Relaxed structures: Fm-3m LuS(100) on R3c ZnSnO3(11-20)

6 cells of LuS(100) on 2 of ZnSnO3(11-20), with [011] along [2-201]; the film is strained by +4.0% and −4.3% in the plane and +0.2% along its normal. The learned potential PET-MAD placed the film on the substrate, for up to three pairs of terminations. DFT then relaxed up to 6 Å on each side of the interface, with the rest of the substrate held and the rest of the film rigid, and the same atoms of each slab alone.

The interface (30 Lu, 84 O, 30 S, 28 Sn and 28 Zn atoms), relaxed in r2SCAN+rVV10:
200
Lattice="0.5841 7.6424 0 -11.1355 0 0 0 0 44.8" pbc="T T F"
O -6.794 4.895 6.677
O -1.227 4.895 6.677
O -10.466 2.051 6.985
O -4.899 2.051 6.985
O -8.507 7.431 7.053
O -2.939 7.431 7.053
Zn -5.72 3.661 7.556
Zn -0.152 3.661 7.556
Zn -11.042 0.101 7.689
Zn -5.474 0.101 7.689
Sn -8.217 5.562 7.803
Sn -2.65 5.562 7.803
Sn -8.729 1.664 7.878
Sn -3.161 1.664 7.878
O -8.561 3.578 8.502
O -2.993 3.578 8.502
O -10.167 5.89 8.486
O -4.599 5.89 8.486
O -6.961 0.985 8.674
O -1.393 0.985 8.674
O -9.741 0.929 9.491
O -4.174 0.929 9.491
O -5.868 3.554 9.606
O -0.301 3.554 9.606
O -7.373 5.887 9.613
O -1.806 5.887 9.613
Sn -5.466 5.471 10.323
Sn 0.102 5.471 10.323
Sn -5.811 1.674 10.389
Sn -0.243 1.674 10.389
Zn -8.025 3.845 10.398
Zn -2.457 3.845 10.398
Zn -7.724 7.621 10.448
Zn -2.156 7.621 10.448
O -5.603 7.376 11.12
O -0.035 7.376 11.12
O -7.679 2.053 11.222
O -2.111 2.053 11.222
O -9.46 4.785 11.415
O -3.892 4.785 11.415
O -6.68 4.784 11.985
O -1.112 4.784 11.985
O -10.468 2.055 12.178
O -4.9 2.055 12.178
O -8.373 7.38 12.269
O -2.805 7.38 12.269
Zn -5.568 0 13.022
Zn -0.001 0 13.022
Sn -8.585 1.663 13.022
Sn -3.017 1.663 13.022
Zn -5.276 3.821 13.022
Zn 0.291 3.821 13.022
Sn -8.293 5.484 13.022
Sn -2.725 5.484 13.022
O -8.665 3.559 13.774
O -3.097 3.559 13.774
O -10.176 5.876 13.866
O -4.608 5.876 13.866
O -6.972 0.963 14.059
O -1.404 0.963 14.059
O -9.756 0.963 14.619
O -4.188 0.963 14.619
O -7.392 5.876 14.812
O -1.824 5.876 14.812
O -5.881 3.559 14.903
O -0.313 3.559 14.903
Zn -8.352 0 15.656
Zn -2.784 0 15.656
Sn -5.801 1.663 15.656
Sn -0.233 1.663 15.656
Zn -8.06 3.821 15.656
Zn -2.492 3.821 15.656
Sn -5.509 5.484 15.656
Sn 0.059 5.484 15.656
O -5.589 7.38 16.408
O -0.021 7.38 16.408
O -7.684 2.055 16.5
O -2.116 2.055 16.5
O -9.464 4.784 16.693
O -3.896 4.784 16.693
O -6.68 4.784 17.252
O -1.112 4.784 17.252
O -10.468 2.055 17.445
O -4.9 2.055 17.445
O -8.373 7.38 17.537
O -2.805 7.38 17.537
Zn -5.568 0 18.29
Zn -0.001 0 18.29
Sn -8.585 1.663 18.29
Sn -3.017 1.663 18.29
Zn -5.276 3.821 18.29
Zn 0.291 3.821 18.29
Sn -8.293 5.484 18.29
Sn -2.725 5.484 18.29
O -8.665 3.559 19.042
O -3.097 3.559 19.042
O -10.176 5.876 19.134
O -4.608 5.876 19.134
O -6.985 0.943 19.337
O -1.437 0.938 19.34
O -9.807 0.952 19.85
O -4.212 0.973 19.886
O -1.819 5.847 20.061
O -7.409 5.86 20.089
O -0.296 3.539 20.156
O -5.851 3.56 20.174
Zn -2.199 7.618 20.833
Zn -8.409 0 20.881
Sn -5.822 1.654 20.942
Sn -0.282 1.653 20.904
Sn -5.489 5.496 20.9
Sn 0.062 5.471 20.907
Zn -8.065 3.818 20.951
Zn -2.522 3.815 20.965
O -5.604 7.365 21.712
O -0.101 7.356 21.676
O -7.7 2.022 21.755
O -2.163 2.076 21.865
O -9.494 4.75 22.097
O -3.837 4.84 22.057
O -1.103 4.728 22.454
O -6.669 4.778 22.461
O -2.921 7.37 22.625
O -10.482 1.939 22.672
O -4.985 2.232 22.724
O -8.536 7.331 22.694
Zn -10.806 3.717 23.303
Zn -11.097 0.226 23.45
Zn -5.108 4.047 23.431
Sn -3.271 1.471 23.518
Sn -8.174 5.525 23.639
Sn -8.264 1.435 23.658
Sn -2.558 5.669 23.651
Zn -5.602 7.357 23.724
O -4.717 5.683 24.512
O -1.624 0.964 24.706
O -3.366 3.06 24.839
O -4.779 0.735 25.037
O -10.071 6.895 25.051
O -10.855 3.455 25.185
Lu -1.491 2.757 25.975
Lu -0.748 6.917 26.087
Lu -4.895 2.484 26.243
Lu -9.115 3.17 26.254
Lu -4.635 6.679 26.328
Lu -8.483 6.901 26.422
S -6.633 4.797 27.075
S -7.065 1.061 27.186
S -2.733 4.961 27.222
S -10.698 1.25 27.323
S -3.122 0.981 27.418
S -10.214 5.235 27.46
Lu -6.618 4.924 29.806
Lu -6.895 1.138 29.877
S -4.876 3.046 29.867
S -8.593 3.05 29.889
S -1.167 3.055 29.942
Lu -2.866 4.961 29.862
S -4.609 6.849 29.867
S -8.28 6.881 29.903
Lu -3.169 1.132 29.991
Lu -10.584 1.156 29.957
Lu -10.303 4.961 29.996
S -0.872 6.875 29.959
S -10.6 1.136 32.617
S -6.888 1.136 32.617
S -3.176 1.136 32.617
Lu -8.598 3.047 32.617
Lu -4.886 3.047 32.617
Lu -1.175 3.047 32.617
S -10.308 4.957 32.617
S -6.596 4.957 32.617
S -2.885 4.957 32.617
Lu -8.306 6.868 32.617
Lu -4.594 6.868 32.617
Lu -0.883 6.868 32.617
Lu -10.6 1.137 35.321
Lu -6.888 1.137 35.321
Lu -3.176 1.137 35.321
S -8.598 3.048 35.251
S -4.886 3.048 35.251
S -1.174 3.048 35.251
Lu -10.308 4.958 35.321
Lu -6.596 4.958 35.321
Lu -2.884 4.958 35.321
S -8.306 6.87 35.251
S -4.594 6.87 35.251
S -0.882 6.87 35.251
Lu -8.597 3.046 37.811
Lu -4.885 3.046 37.811
Lu -1.173 3.046 37.811
Lu -8.305 6.867 37.811
Lu -4.593 6.867 37.811
Lu -0.881 6.867 37.811
S -10.598 1.137 38.152
S -6.886 1.137 38.152
S -3.174 1.137 38.152
S -10.306 4.959 38.152
S -6.594 4.959 38.152
S -2.882 4.959 38.152

The strained slab of Fm-3m LuS(100) alone (30 Lu and 30 S atoms), relaxed in r2SCAN+rVV10:
60
Lattice="0.5841 7.6424 0 -11.1355 0 0 0 0 25.6" pbc="T T F"
S -10.823 0.95 7.279
S -7.111 0.95 7.279
S -3.4 0.95 7.279
S -10.531 4.771 7.279
S -6.819 4.771 7.279
S -3.107 4.771 7.279
Lu -8.821 2.86 7.671
Lu -5.109 2.86 7.671
Lu -1.398 2.86 7.671
Lu -8.529 6.681 7.671
Lu -4.817 6.681 7.671
Lu -1.106 6.681 7.671
Lu -10.823 0.95 10.078
Lu -7.112 0.95 10.078
Lu -3.4 0.95 10.078
Lu -10.531 4.771 10.078
Lu -6.819 4.771 10.078
Lu -3.108 4.771 10.078
S -8.821 2.86 10.2
S -5.11 2.86 10.2
S -1.398 2.86 10.2
S -8.529 6.681 10.2
S -4.818 6.681 10.2
S -1.106 6.681 10.2
S -10.823 0.95 12.802
S -7.112 0.95 12.802
S -3.4 0.95 12.802
Lu -8.821 2.861 12.802
Lu -5.11 2.861 12.802
Lu -1.398 2.861 12.802
S -10.531 4.771 12.802
S -6.819 4.771 12.802
S -3.108 4.771 12.802
Lu -8.529 6.682 12.802
Lu -4.818 6.682 12.802
Lu -1.106 6.682 12.802
S -8.821 2.862 15.436
S -5.109 2.862 15.436
S -1.397 2.862 15.436
S -8.529 6.684 15.436
S -4.817 6.684 15.436
S -1.105 6.684 15.436
Lu -10.823 0.951 15.506
Lu -7.111 0.951 15.506
Lu -3.399 0.951 15.506
Lu -10.531 4.772 15.506
Lu -6.819 4.772 15.506
Lu -3.107 4.772 15.506
Lu -8.82 2.86 17.995
Lu -5.109 2.86 17.995
Lu -1.397 2.86 17.995
Lu -8.528 6.681 17.995
Lu -4.816 6.681 17.995
Lu -1.105 6.681 17.995
S -10.821 0.951 18.337
S -7.109 0.951 18.337
S -3.397 0.951 18.337
S -10.529 4.773 18.337
S -6.817 4.773 18.337
S -3.105 4.773 18.337
